Relaxed structures from a DFT study of Ti(OiPr)4 adsorbed on bare AlN(10-10)

They can include metastable forms and reference structures, such as a clean host or a free molecule. Learned potentials proposed many of the starting structures, and made any amorphous part.

A slab (Al88C12H28N88O4Ti), relaxed in r2SCAN+rVV10 with the first 88 atoms held:
221
Lattice="13.624 0 0 -4.8548 12.4616 0 0 0 33" pbc="T T F"
N 3.315 0.979 5
N 9.066 2.111 5
N 1.194 3.244 5
N 6.945 4.377 5
N -0.928 5.51 5
N 4.824 6.643 5
N 10.575 7.776 5
N 2.703 8.909 5
N 8.454 10.042 5
N 0.581 11.175 5
N 6.333 12.307 5
Al 12.464 1.041 5.201
Al 4.592 2.174 5.201
Al 10.343 3.307 5.201
Al 2.47 4.44 5.201
Al 8.222 5.573 5.201
Al 0.349 6.705 5.201
Al 6.101 7.838 5.201
Al -1.772 8.971 5.201
Al 3.979 10.104 5.201
Al -3.893 11.237 5.201
Al 1.858 12.37 5.201
N 0.442 0.414 5.84
Al 9.7 0.579 5.763
N 6.193 1.547 5.84
Al 1.828 1.712 5.763
N 11.944 2.68 5.84
Al 7.579 2.845 5.763
N 4.072 3.813 5.84
Al -0.294 3.978 5.763
N 9.823 4.946 5.84
Al 5.458 5.111 5.763
N 1.95 6.079 5.84
Al -2.415 6.244 5.763
N 7.702 7.212 5.84
Al 3.337 7.377 5.763
N -0.171 8.345 5.84
Al 9.088 8.509 5.763
N 5.581 9.477 5.84
Al 1.215 9.642 5.763
N -2.292 10.61 5.84
Al 6.967 10.775 5.763
N 3.459 11.743 5.84
Al -0.906 11.908 5.763
N 10.11 0.962 7.64
N 2.237 2.095 7.64
N 7.988 3.228 7.64
N 0.116 4.361 7.64
N 5.867 5.494 7.64
N -2.006 6.627 7.64
N 3.746 7.759 7.64
N 9.497 8.892 7.64
N 1.625 10.025 7.64
N 7.376 11.158 7.64
N -0.497 12.291 7.64
Al 5.735 1.119 7.68
Al 11.487 2.252 7.68
Al 3.614 3.384 7.68
Al 9.365 4.517 7.68
Al 1.493 5.65 7.68
Al 7.244 6.783 7.68
Al -0.628 7.916 7.68
Al 5.123 9.049 7.68
Al -2.75 10.182 7.68
Al 3.002 11.315 7.68
Al 8.753 12.447 7.68
N 7.236 0.398 8.535
Al 2.873 0.565 8.512
N 12.988 1.531 8.535
Al 8.625 1.698 8.512
N 5.115 2.664 8.535
Al 0.752 2.831 8.512
N 10.866 3.797 8.535
Al 6.503 3.964 8.512
N 2.994 4.929 8.535
Al -1.369 5.096 8.512
N 8.745 6.062 8.535
Al 4.382 6.229 8.512
N 0.872 7.195 8.535
Al 10.133 7.362 8.512
N 6.624 8.328 8.535
Al 2.261 8.495 8.512
N -1.249 9.461 8.535
Al 8.012 9.628 8.512
N 4.503 10.594 8.535
Al 0.14 10.761 8.512
N -3.37 11.727 8.535
Al 5.891 11.894 8.512
Al 6.81 0.002 10.348
N 3.296 0.962 10.322
Al 12.56 1.133 10.348
N 9.041 2.103 10.328
Al 4.687 2.262 10.345
N 1.17 3.232 10.327
Al 10.433 3.396 10.34
N 6.929 4.362 10.316
Al 2.566 4.527 10.344
N -0.947 5.498 10.319
Al 8.309 5.656 10.331
N 4.816 6.62 10.326
Al 0.443 6.793 10.34
N 10.563 7.765 10.317
Al 6.2 7.923 10.345
N 2.694 8.894 10.323
Al -1.678 9.063 10.341
N 8.444 10.018 10.333
Al 4.08 10.196 10.347
N 0.567 11.162 10.322
Al -3.798 11.326 10.349
N 6.318 12.292 10.328
N 0.418 0.395 11.224
Al 9.669 0.559 11.178
N 6.168 1.524 11.217
Al 1.798 1.687 11.177
N 11.918 2.666 11.218
Al 7.529 2.827 11.202
N 4.046 3.789 11.208
Al -0.331 3.96 11.184
N 9.797 4.94 11.21
Al 5.435 5.062 11.199
N 1.929 6.061 11.21
Al 11.182 6.23 11.185
N 7.697 7.185 11.222
Al 3.314 7.344 11.171
N -0.186 8.332 11.205
Al 9.081 8.475 11.204
N 5.566 9.457 11.219
Al 1.192 9.619 11.17
N -2.313 10.59 11.225
Al 6.945 10.746 11.181
N 3.442 11.724 11.223
Al -0.933 11.883 11.179
N 10.129 0.985 13.022
N 2.255 2.114 13.013
N 7.992 3.256 13.016
N 0.12 4.386 13.029
Al 9.396 4.502 13.021
N 5.886 5.495 13.01
N -1.992 6.64 12.986
Al 7.229 6.806 13.04
N 3.769 7.774 13.016
N 9.522 8.876 13.046
N 1.646 10.047 13.015
N 7.4 11.17 13.03
N -0.474 12.31 13.018
Al 0.012 0.016 13.103
Al 5.762 1.174 13.1
Al 11.511 2.289 13.09
Al 3.664 3.407 13.084
Al 1.52 5.673 13.079
Al -0.602 7.939 13.058
Al 5.153 9.071 13.088
Al -2.729 10.201 13.099
Al 3.03 11.348 13.101
Al 0.659 2.748 13.649
Al 4.291 6.125 13.639
Al 2.167 8.405 13.639
Al 0.039 10.668 13.645
Al 2.781 0.478 13.652
Al 8.521 1.626 13.653
Al -1.467 5.036 13.704
Al 7.928 9.53 13.671
Al 5.794 11.805 13.65
N 3 4.938 13.844
N 0.887 7.214 13.841
N 6.644 8.327 13.848
N 7.251 0.42 13.865
N 12.998 1.556 13.867
N 5.136 2.694 13.863
N 10.867 3.828 13.852
Al 6.456 3.924 13.911
N 8.739 6.052 13.9
Al 10.152 7.322 13.858
N -1.234 9.463 13.86
N 4.521 10.604 13.867
N -3.352 11.741 13.867
H -0.548 6.253 15.35
O 7.079 4.518 15.556
O 10.331 7.093 15.629
Ti 8.663 5.824 15.848
H 8.697 9.242 15.902
H 4.336 4.707 15.972
H 11.44 2.923 16.09
H -1.64 8.175 16.143
H 5.398 2.454 16.25
H -1.759 5.142 16.21
C -1.181 6.071 16.238
H 6.327 8.281 16.222
H 5.256 6.178 16.434
C -2.126 7.249 16.469
H 9.031 2.664 16.582
H 7.465 10.342 16.604
C 5.028 5.139 16.701
C 6.308 4.328 16.782
C 8.039 9.425 16.763
O 9.514 4.618 16.898
O 7.787 7.018 16.857
C 6.031 2.859 17.041
H -0.454 5.973 17.048
C 7.099 8.249 17
H 6.954 2.279 17.073
C 11.101 2.801 17.119
C 9.661 3.26 17.266
H 11.18 1.744 17.385
H 6.93 4.731 17.587
H 8.71 9.591 17.608
H 4.52 5.152 17.668
H 11.748 3.368 17.794
C -2.544 7.363 17.921
H 5.528 2.752 18.005
H 10.376 8.184 18.052
H 10.609 6.441 18.264
C 6.476 8.306 18.383
H 5.788 7.473 18.528
H -1.667 7.562 18.54
H 5.921 9.238 18.51
C 9.172 3.077 18.695
H 8.145 3.417 18.816
H 9.224 2.024 18.982
H 7.251 8.252 19.152
H 9.808 3.651 19.373

A slab (Al88C12H28N88O4Ti), relaxed in r2SCAN+rVV10 with the first 88 atoms held:
221
Lattice="13.624 0 0 -4.8548 12.4616 0 0 0 33" pbc="T T F"
N 3.315 0.979 5
N 9.066 2.111 5
N 1.194 3.244 5
N 6.945 4.377 5
N -0.928 5.51 5
N 4.824 6.643 5
N 10.575 7.776 5
N 2.703 8.909 5
N 8.454 10.042 5
N 0.581 11.175 5
N 6.333 12.307 5
Al 12.464 1.041 5.201
Al 4.592 2.174 5.201
Al 10.343 3.307 5.201
Al 2.47 4.44 5.201
Al 8.222 5.573 5.201
Al 0.349 6.705 5.201
Al 6.101 7.838 5.201
Al -1.772 8.971 5.201
Al 3.979 10.104 5.201
Al -3.893 11.237 5.201
Al 1.858 12.37 5.201
N 0.442 0.414 5.84
Al 9.7 0.579 5.763
N 6.193 1.547 5.84
Al 1.828 1.712 5.763
N 11.944 2.68 5.84
Al 7.579 2.845 5.763
N 4.072 3.813 5.84
Al -0.294 3.978 5.763
N 9.823 4.946 5.84
Al 5.458 5.111 5.763
N 1.95 6.079 5.84
Al -2.415 6.244 5.763
N 7.702 7.212 5.84
Al 3.337 7.377 5.763
N -0.171 8.345 5.84
Al 9.088 8.509 5.763
N 5.581 9.477 5.84
Al 1.215 9.642 5.763
N -2.292 10.61 5.84
Al 6.967 10.775 5.763
N 3.459 11.743 5.84
Al -0.906 11.908 5.763
N 10.11 0.962 7.64
N 2.237 2.095 7.64
N 7.988 3.228 7.64
N 0.116 4.361 7.64
N 5.867 5.494 7.64
N -2.006 6.627 7.64
N 3.746 7.759 7.64
N 9.497 8.892 7.64
N 1.625 10.025 7.64
N 7.376 11.158 7.64
N -0.497 12.291 7.64
Al 5.735 1.119 7.68
Al 11.487 2.252 7.68
Al 3.614 3.384 7.68
Al 9.365 4.517 7.68
Al 1.493 5.65 7.68
Al 7.244 6.783 7.68
Al -0.628 7.916 7.68
Al 5.123 9.049 7.68
Al -2.75 10.182 7.68
Al 3.002 11.315 7.68
Al 8.753 12.447 7.68
N 7.236 0.398 8.535
Al 2.873 0.565 8.512
N 12.988 1.531 8.535
Al 8.625 1.698 8.512
N 5.115 2.664 8.535
Al 0.752 2.831 8.512
N 10.866 3.797 8.535
Al 6.503 3.964 8.512
N 2.994 4.929 8.535
Al -1.369 5.096 8.512
N 8.745 6.062 8.535
Al 4.382 6.229 8.512
N 0.872 7.195 8.535
Al 10.133 7.362 8.512
N 6.624 8.328 8.535
Al 2.261 8.495 8.512
N -1.249 9.461 8.535
Al 8.012 9.628 8.512
N 4.503 10.594 8.535
Al 0.14 10.761 8.512
N -3.37 11.727 8.535
Al 5.891 11.894 8.512
Al 6.805 0.002 10.342
N 3.301 0.963 10.329
Al 12.563 1.129 10.345
N 9.047 2.1 10.319
Al 4.686 2.267 10.348
N 1.177 3.233 10.319
Al 10.438 3.399 10.344
N 6.922 4.369 10.325
Al 2.562 4.531 10.341
N -0.944 5.495 10.316
Al 8.32 5.663 10.349
N 4.795 6.637 10.333
Al 0.437 6.787 10.33
N 10.569 7.75 10.33
Al 6.195 7.925 10.347
N 2.689 8.9 10.318
Al -1.676 9.055 10.342
N 8.445 10.019 10.325
Al 4.076 10.195 10.341
N 0.567 11.158 10.324
Al -3.794 11.324 10.346
N 6.32 12.287 10.321
N 0.427 0.392 11.217
Al 9.676 0.559 11.167
N 6.17 1.533 11.223
Al 1.797 1.691 11.178
N 11.918 2.654 11.204
Al 7.551 2.825 11.176
N 4.046 3.798 11.224
Al -0.339 3.949 11.184
N 9.8 4.924 11.217
Al 5.422 5.093 11.181
N 1.927 6.077 11.215
Al 11.189 6.197 11.211
N 7.679 7.192 11.222
Al 3.3 7.377 11.207
N -0.176 8.319 11.216
Al 9.069 8.47 11.184
N 5.557 9.454 11.22
Al 1.202 9.618 11.191
N -2.305 10.588 11.22
Al 6.94 10.74 11.171
N 3.441 11.731 11.205
Al -0.927 11.88 11.184
N 10.132 0.986 13.001
N 2.253 2.112 13.026
N 8.009 3.254 13.012
N 0.131 4.361 12.973
N 5.869 5.522 13.026
Al 1.517 5.623 13.019
N -1.976 6.628 13.035
Al -0.639 7.948 13.026
N 9.524 8.895 13.025
N 1.639 10.043 13.001
N 7.4 11.167 13.009
N -0.471 12.309 13.035
Al 0.01 0.01 13.09
Al 5.765 1.155 13.099
Al 11.516 2.301 13.081
Al 3.637 3.413 13.096
Al 9.422 4.545 13.099
Al 7.275 6.805 13.099
N 3.72 7.794 13.055
Al 5.141 9.07 13.094
Al -2.717 10.2 13.086
Al 3.027 11.35 13.059
Al 2.773 0.471 13.65
Al 8.54 1.62 13.642
Al 6.413 3.886 13.65
Al 7.917 9.527 13.642
Al 5.8 11.811 13.627
Al 0.643 2.742 13.664
Al 4.273 6.158 13.675
Al 10.05 7.256 13.706
Al 0.066 10.677 13.689
N 4.516 10.621 13.84
N 7.262 0.42 13.855
N 12.99 1.534 13.851
N 5.131 2.692 13.874
N 10.901 3.82 13.862
Al -1.39 5.036 13.871
N 2.988 4.952 13.86
N 8.753 6.066 13.868
N 0.867 7.175 13.9
N 6.632 8.341 13.866
Al 2.215 8.525 13.887
N -1.216 9.467 13.851
N -3.354 11.73 13.867
H -2.567 8.249 15.276
H 1.297 3.778 15.51
O -0.598 5.404 15.52
H 1.519 11.437 15.537
O 1.987 8.653 15.669
Ti 0.68 6.997 15.836
H 4.049 7.057 15.781
H 12.161 3.611 15.958
H 0.089 10.387 16.026
H 3.853 10.554 16.065
H 0.438 2.36 16.253
C 0.646 3.43 16.335
C -2.855 7.906 16.286
C 1.066 10.802 16.316
C -0.663 4.229 16.381
H 3.176 4.687 16.372
H 10.732 6.818 16.364
H 9.795 8.322 16.55
H 5.207 5.931 16.563
C 4.273 6.484 16.691
C 2.002 9.66 16.701
O -0.509 7.901 16.84
O 1.872 6.158 16.898
H -1.68 9.561 16.931
C 3.406 10.152 16.977
C 3.137 5.539 17.06
H 1.262 3.595 17.218
C -1.747 8.488 17.162
H 0.885 11.466 17.164
H 4.039 9.343 17.341
H 4.436 7.241 17.46
H 1.597 9.169 17.593
H 3.375 10.932 17.741
C -1.044 4.618 17.793
H 11.602 5.099 17.807
H -0.304 5.295 18.225
H -1.097 3.721 18.415
C 3.28 5.078 18.501
H 4.237 4.571 18.642
C -2.022 8.307 18.645
H 2.482 4.388 18.777
H -2.127 7.249 18.889
H -2.941 8.825 18.927
H 3.237 5.935 19.177
H -1.197 8.715 19.231

A slab (Al88C12H28N88O4Ti), relaxed in r2SCAN+rVV10 with the first 88 atoms held:
221
Lattice="13.624 0 0 -4.8548 12.4616 0 0 0 33" pbc="T T F"
N 3.315 0.979 5
N 9.066 2.111 5
N 1.194 3.244 5
N 6.945 4.377 5
N -0.928 5.51 5
N 4.824 6.643 5
N 10.575 7.776 5
N 2.703 8.909 5
N 8.454 10.042 5
N 0.581 11.175 5
N 6.333 12.307 5
Al 12.464 1.041 5.201
Al 4.592 2.174 5.201
Al 10.343 3.307 5.201
Al 2.47 4.44 5.201
Al 8.222 5.573 5.201
Al 0.349 6.705 5.201
Al 6.101 7.838 5.201
Al -1.772 8.971 5.201
Al 3.979 10.104 5.201
Al -3.893 11.237 5.201
Al 1.858 12.37 5.201
N 0.442 0.414 5.84
Al 9.7 0.579 5.763
N 6.193 1.547 5.84
Al 1.828 1.712 5.763
N 11.944 2.68 5.84
Al 7.579 2.845 5.763
N 4.072 3.813 5.84
Al -0.294 3.978 5.763
N 9.823 4.946 5.84
Al 5.458 5.111 5.763
N 1.95 6.079 5.84
Al -2.415 6.244 5.763
N 7.702 7.212 5.84
Al 3.337 7.377 5.763
N -0.171 8.345 5.84
Al 9.088 8.509 5.763
N 5.581 9.477 5.84
Al 1.215 9.642 5.763
N -2.292 10.61 5.84
Al 6.967 10.775 5.763
N 3.459 11.743 5.84
Al -0.906 11.908 5.763
N 10.11 0.962 7.64
N 2.237 2.095 7.64
N 7.988 3.228 7.64
N 0.116 4.361 7.64
N 5.867 5.494 7.64
N -2.006 6.627 7.64
N 3.746 7.759 7.64
N 9.497 8.892 7.64
N 1.625 10.025 7.64
N 7.376 11.158 7.64
N -0.497 12.291 7.64
Al 5.735 1.119 7.68
Al 11.487 2.252 7.68
Al 3.614 3.384 7.68
Al 9.365 4.517 7.68
Al 1.493 5.65 7.68
Al 7.244 6.783 7.68
Al -0.628 7.916 7.68
Al 5.123 9.049 7.68
Al -2.75 10.182 7.68
Al 3.002 11.315 7.68
Al 8.753 12.447 7.68
N 7.236 0.398 8.535
Al 2.873 0.565 8.512
N 12.988 1.531 8.535
Al 8.625 1.698 8.512
N 5.115 2.664 8.535
Al 0.752 2.831 8.512
N 10.866 3.797 8.535
Al 6.503 3.964 8.512
N 2.994 4.929 8.535
Al -1.369 5.096 8.512
N 8.745 6.062 8.535
Al 4.382 6.229 8.512
N 0.872 7.195 8.535
Al 10.133 7.362 8.512
N 6.624 8.328 8.535
Al 2.261 8.495 8.512
N -1.249 9.461 8.535
Al 8.012 9.628 8.512
N 4.503 10.594 8.535
Al 0.14 10.761 8.512
N -3.37 11.727 8.535
Al 5.891 11.894 8.512
N 3.308 0.953 10.329
Al 12.557 1.129 10.348
N 9.054 2.101 10.316
Al 4.686 2.257 10.341
N 1.183 3.223 10.326
Al 10.439 3.397 10.341
N 6.931 4.362 10.321
Al 2.57 4.525 10.345
N -0.939 5.491 10.321
Al 8.316 5.666 10.343
N 4.811 6.627 10.327
Al 0.448 6.795 10.347
N 10.557 7.763 10.32
Al 6.195 7.931 10.346
N 2.681 8.899 10.325
Al -1.677 9.063 10.345
N 8.432 10.032 10.325
Al 4.07 10.196 10.345
N 0.564 11.16 10.317
Al -3.794 11.327 10.35
N 6.304 12.3 10.332
Al 1.946 12.451 10.33
N 0.419 0.395 11.221
Al 9.664 0.576 11.204
N 6.186 1.521 11.212
Al 1.807 1.674 11.182
N 11.919 2.658 11.223
Al 7.564 2.821 11.182
N 4.058 3.789 11.22
Al -0.322 3.945 11.173
N 9.809 4.934 11.206
Al 5.437 5.081 11.182
N 1.937 6.054 11.216
Al 11.188 6.223 11.169
N 7.681 7.198 11.219
Al 3.307 7.353 11.174
N -0.197 8.321 11.209
Al 9.062 8.489 11.176
N 5.556 9.462 11.22
Al 1.167 9.621 11.194
N -2.315 10.586 11.218
Al 6.931 10.756 11.18
N 3.432 11.74 11.222
Al -0.928 11.861 11.211
N 10.085 0.991 13.047
Al 5.72 1.15 13.021
N 2.261 2.103 13.025
N 8.005 3.247 12.983
N 0.134 4.37 13.013
N 5.893 5.512 13.031
N -1.98 6.646 13.007
N 3.767 7.775 13.021
N 9.521 8.918 13.011
N 1.632 10.04 12.999
N 7.379 11.185 13.024
Al 3.025 11.294 13.037
N -0.472 12.293 13.03
Al 0.013 0.006 13.097
Al 11.501 2.271 13.098
Al 3.649 3.4 13.089
Al 9.393 4.55 13.06
Al 1.521 5.667 13.087
Al 7.275 6.821 13.093
Al -0.599 7.966 13.088
Al 5.15 9.078 13.093
Al -2.689 10.207 13.103
Al 0.651 2.728 13.641
Al -1.469 5.005 13.639
Al 10.05 7.284 13.643
Al 2.155 8.409 13.635
Al 7.925 9.549 13.648
Al 2.785 0.463 13.691
Al 6.437 3.88 13.683
Al 4.284 6.134 13.65
Al 5.784 11.82 13.675
N 5.154 2.67 13.846
N 8.772 6.085 13.847
N 0.886 7.198 13.834
N 7.222 0.387 13.908
N 12.993 1.54 13.865
Al 8.579 1.726 13.862
N 10.87 3.813 13.861
N 3.012 4.931 13.868
N 6.643 8.355 13.87
N -1.214 9.482 13.876
N 4.501 10.614 13.853
Al 0.109 10.71 13.907
N -3.361 11.731 13.863
H 7.726 4.69 15.382
H 3.782 0.517 15.599
O 8.351 1.922 15.628
O 0.783 11.208 15.573
H 10.365 0.244 15.825
Ti 6.981 0.311 15.844
H 1.216 8.425 15.834
H 2.599 1.803 16.09
H 4.692 2.832 16.167
H 9.58 3.454 16.188
H 6.545 3.64 16.328
C 7.533 4.105 16.299
H 4.468 10.373 16.251
C 3.422 1.159 16.416
H -0.543 9.893 16.412
C 8.612 3.043 16.499
H 6.585 11.414 16.466
C 1.444 9.126 16.646
H 2.464 9.509 16.563
C 0.452 10.278 16.66
C 5.714 12.042 16.676
O 5.806 1.265 16.837
C 4.602 2.009 16.883
O 3.295 11.905 16.901
C 4.505 11.17 17.003
H 7.569 4.859 17.089
H 3.037 0.48 17.177
H 10.835 0.249 17.497
H 1.378 8.544 17.569
C 8.677 2.585 17.942
C 0.402 10.947 18.021
H -0.291 11.784 18.038
H 9.43 1.808 18.068
H 7.715 2.187 18.268
C 4.395 2.538 18.29
H 3.475 3.124 18.34
H 1.384 11.305 18.334
C 4.607 10.59 18.402
H 5.526 10.009 18.503
H 5.228 3.179 18.582
H 8.943 3.429 18.582
H 3.761 9.935 18.61
H 0.06 10.206 18.746
H 4.326 1.715 19.004
H 4.616 11.391 19.145

A slab (Al88C12H28N88O4Ti), relaxed in r2SCAN+rVV10 with the first 88 atoms held:
221
Lattice="13.624 0 0 -4.8548 12.4616 0 0 0 33" pbc="T T F"
N 3.315 0.979 5
N 9.066 2.111 5
N 1.194 3.244 5
N 6.945 4.377 5
N -0.928 5.51 5
N 4.824 6.643 5
N 10.575 7.776 5
N 2.703 8.909 5
N 8.454 10.042 5
N 0.581 11.175 5
N 6.333 12.307 5
Al 12.464 1.041 5.201
Al 4.592 2.174 5.201
Al 10.343 3.307 5.201
Al 2.47 4.44 5.201
Al 8.222 5.573 5.201
Al 0.349 6.705 5.201
Al 6.101 7.838 5.201
Al -1.772 8.971 5.201
Al 3.979 10.104 5.201
Al -3.893 11.237 5.201
Al 1.858 12.37 5.201
N 0.442 0.414 5.84
Al 9.7 0.579 5.763
N 6.193 1.547 5.84
Al 1.828 1.712 5.763
N 11.944 2.68 5.84
Al 7.579 2.845 5.763
N 4.072 3.813 5.84
Al -0.294 3.978 5.763
N 9.823 4.946 5.84
Al 5.458 5.111 5.763
N 1.95 6.079 5.84
Al -2.415 6.244 5.763
N 7.702 7.212 5.84
Al 3.337 7.377 5.763
N -0.171 8.345 5.84
Al 9.088 8.509 5.763
N 5.581 9.477 5.84
Al 1.215 9.642 5.763
N -2.292 10.61 5.84
Al 6.967 10.775 5.763
N 3.459 11.743 5.84
Al -0.906 11.908 5.763
N 10.11 0.962 7.64
N 2.237 2.095 7.64
N 7.988 3.228 7.64
N 0.116 4.361 7.64
N 5.867 5.494 7.64
N -2.006 6.627 7.64
N 3.746 7.759 7.64
N 9.497 8.892 7.64
N 1.625 10.025 7.64
N 7.376 11.158 7.64
N -0.497 12.291 7.64
Al 5.735 1.119 7.68
Al 11.487 2.252 7.68
Al 3.614 3.384 7.68
Al 9.365 4.517 7.68
Al 1.493 5.65 7.68
Al 7.244 6.783 7.68
Al -0.628 7.916 7.68
Al 5.123 9.049 7.68
Al -2.75 10.182 7.68
Al 3.002 11.315 7.68
Al 8.753 12.447 7.68
N 7.236 0.398 8.535
Al 2.873 0.565 8.512
N 12.988 1.531 8.535
Al 8.625 1.698 8.512
N 5.115 2.664 8.535
Al 0.752 2.831 8.512
N 10.866 3.797 8.535
Al 6.503 3.964 8.512
N 2.994 4.929 8.535
Al -1.369 5.096 8.512
N 8.745 6.062 8.535
Al 4.382 6.229 8.512
N 0.872 7.195 8.535
Al 10.133 7.362 8.512
N 6.624 8.328 8.535
Al 2.261 8.495 8.512
N -1.249 9.461 8.535
Al 8.012 9.628 8.512
N 4.503 10.594 8.535
Al 0.14 10.761 8.512
N -3.37 11.727 8.535
Al 5.891 11.894 8.512
N 3.294 0.97 10.336
Al 12.559 1.127 10.347
N 9.035 2.095 10.322
N 1.174 3.231 10.315
Al 10.431 3.392 10.345
N 6.91 4.368 10.335
Al 2.564 4.506 10.308
N -0.939 5.488 10.315
Al 8.317 5.658 10.348
N 4.818 6.636 10.313
Al 0.425 6.795 10.309
N 10.573 7.747 10.329
Al 6.205 7.93 10.337
N 2.691 8.909 10.314
N 8.449 10.021 10.321
Al 4.073 10.207 10.341
N 0.572 11.142 10.349
N 6.311 12.291 10.32
Al 6.801 0 10.357
Al 4.675 2.275 10.366
Al -1.664 9.052 10.356
Al -3.787 11.326 10.35
N 1.966 6.084 11.109
N 0.426 0.392 11.212
Al 9.666 0.554 11.181
N 6.158 1.536 11.239
Al 1.784 1.701 11.209
N 11.907 2.647 11.201
Al 7.543 2.822 11.183
Al -0.349 3.925 11.189
N 9.793 4.919 11.217
Al 5.414 5.105 11.194
Al 11.191 6.189 11.204
N 7.681 7.19 11.22
Al 3.337 7.389 11.165
N -0.169 8.304 11.243
Al 9.072 8.475 11.174
N 5.567 9.466 11.195
Al 1.217 9.596 11.232
N -2.301 10.583 11.227
Al 6.948 10.753 11.167
N 3.426 11.721 11.234
Al -0.93 11.882 11.188
N 4.023 3.823 11.27
Al 1.481 5.637 12.801
N 10.124 0.993 13.005
N 2.238 2.127 13.035
N 7.993 3.249 13.022
N 0.135 4.367 12.956
N -1.992 6.615 13.025
N 3.762 7.789 12.969
N 9.524 8.898 13.02
Al 5.151 9.093 13.044
N 7.41 11.177 12.998
N -0.472 12.298 13.042
Al 0.016 0.035 13.089
Al 5.749 1.157 13.122
Al 11.528 2.297 13.095
Al 3.59 3.424 13.144
Al 9.418 4.532 13.102
N 5.835 5.525 13.052
Al 7.265 6.81 13.086
Al -0.614 7.892 13.089
N 1.668 9.957 13.113
Al -2.709 10.194 13.103
Al 3.024 11.322 13.121
Al 10.035 7.245 13.64
Al 7.924 9.544 13.634
Al 5.823 11.832 13.635
Al 2.767 0.483 13.65
Al 8.529 1.609 13.654
Al 6.402 3.888 13.658
Al 4.285 6.233 13.746
Al 0.061 10.649 13.671
N 12.997 1.543 13.848
N 0.894 7.046 13.846
N 6.635 8.356 13.839
N 4.552 10.626 13.842
N 7.245 0.413 13.873
N 5.103 2.713 13.896
Al 0.659 2.802 13.859
N 10.894 3.817 13.863
Al -1.393 5.02 13.864
N 8.739 6.064 13.863
Al 2.24 8.328 13.91
N -1.212 9.441 13.869
N -3.351 11.731 13.858
N 2.888 5.062 13.966
H 5.351 7.428 15.334
O 1.169 3.53 15.443
Ti 1.419 5.699 15.416
O -0.635 5.521 15.472
O 2.569 7.643 15.579
H 1.443 1.518 15.726
H 11.07 6.094 15.897
H -1.236 8.162 15.922
H 4.288 9.764 15.885
H 3.628 2.701 16.096
H 4.505 5.935 16.056
C 4.801 6.988 16.193
C 1.488 2.442 16.335
C -1.578 6.074 16.415
C 3.583 7.823 16.57
C -1.194 7.493 16.786
C 3.897 9.288 16.789
H -0.555 2.151 16.9
C 2.893 2.55 16.891
H 5.562 6.97 16.979
H 2.989 9.817 17.092
H 11.567 4.151 17.233
O 1.762 5.669 17.184
H -0.178 7.523 17.185
H 3.148 1.63 17.425
C 0.413 2.272 17.387
H 3.168 7.421 17.489
H 2.962 3.375 17.594
C -1.737 5.13 17.589
H -1.871 7.878 17.553
H 4.632 9.393 17.591
H 0.618 1.384 17.99
H 0.37 3.138 18.048
H -0.791 5.015 18.118
H 3.979 4.887 18.318
H 11.139 5.516 18.285
C 1.916 5.552 18.591
H 1.44 4.603 18.869
C 3.385 5.478 19.013
H 1.611 7.65 19.017
H 3.833 6.469 19.092
H 0.141 6.675 19.168
C 1.216 6.681 19.333
H 3.445 5.008 19.997
H 1.399 6.572 20.404

The free adsorbate (C12H28O4Ti), relaxed in r2SCAN+rVV10:
45
C12H28O4Ti
Ti -0.169 0.105 -0.098
C -2.632 3.008 1.64
C -1.693 2.707 0.485
C -0.493 3.64 0.46
O -1.262 1.365 0.591
H -3.472 2.313 1.639
H -2.101 2.904 2.588
H -3.02 4.025 1.567
H -2.246 2.813 -0.46
H 0.064 3.55 1.395
H 0.171 3.386 -0.367
H -0.812 4.678 0.346
C 1.671 -2.806 0.434
C 0.833 -2.228 1.564
C 1.568 -2.248 2.893
O 0.466 -0.893 1.271
H 1.13 -2.751 -0.512
H 2.603 -2.243 0.338
H 1.92 -3.851 0.631
H -0.092 -2.816 1.657
H 0.949 -1.813 3.677
H 1.826 -3.27 3.175
H 2.488 -1.665 2.817
C 3.275 0.35 -2.051
C 2.495 1.283 -1.14
C 3.099 1.372 0.251
O 1.154 0.844 -1.067
H 4.299 0.704 -2.18
H 3.305 -0.653 -1.619
H 2.799 0.288 -3.029
H 2.477 2.286 -1.588
H 4.125 1.743 0.204
H 3.105 0.386 0.72
H 2.516 2.046 0.882
C -2.441 -2.934 -1.574
C -2.447 -1.496 -1.086
C -3.392 -0.615 -1.884
O -1.128 -0.979 -1.189
H -3.436 -3.375 -1.49
H -1.744 -3.534 -0.987
H -2.129 -2.97 -2.62
H -2.754 -1.48 -0.029
H -4.417 -0.984 -1.817
H -3.365 0.408 -1.504
H -3.091 -0.604 -2.934
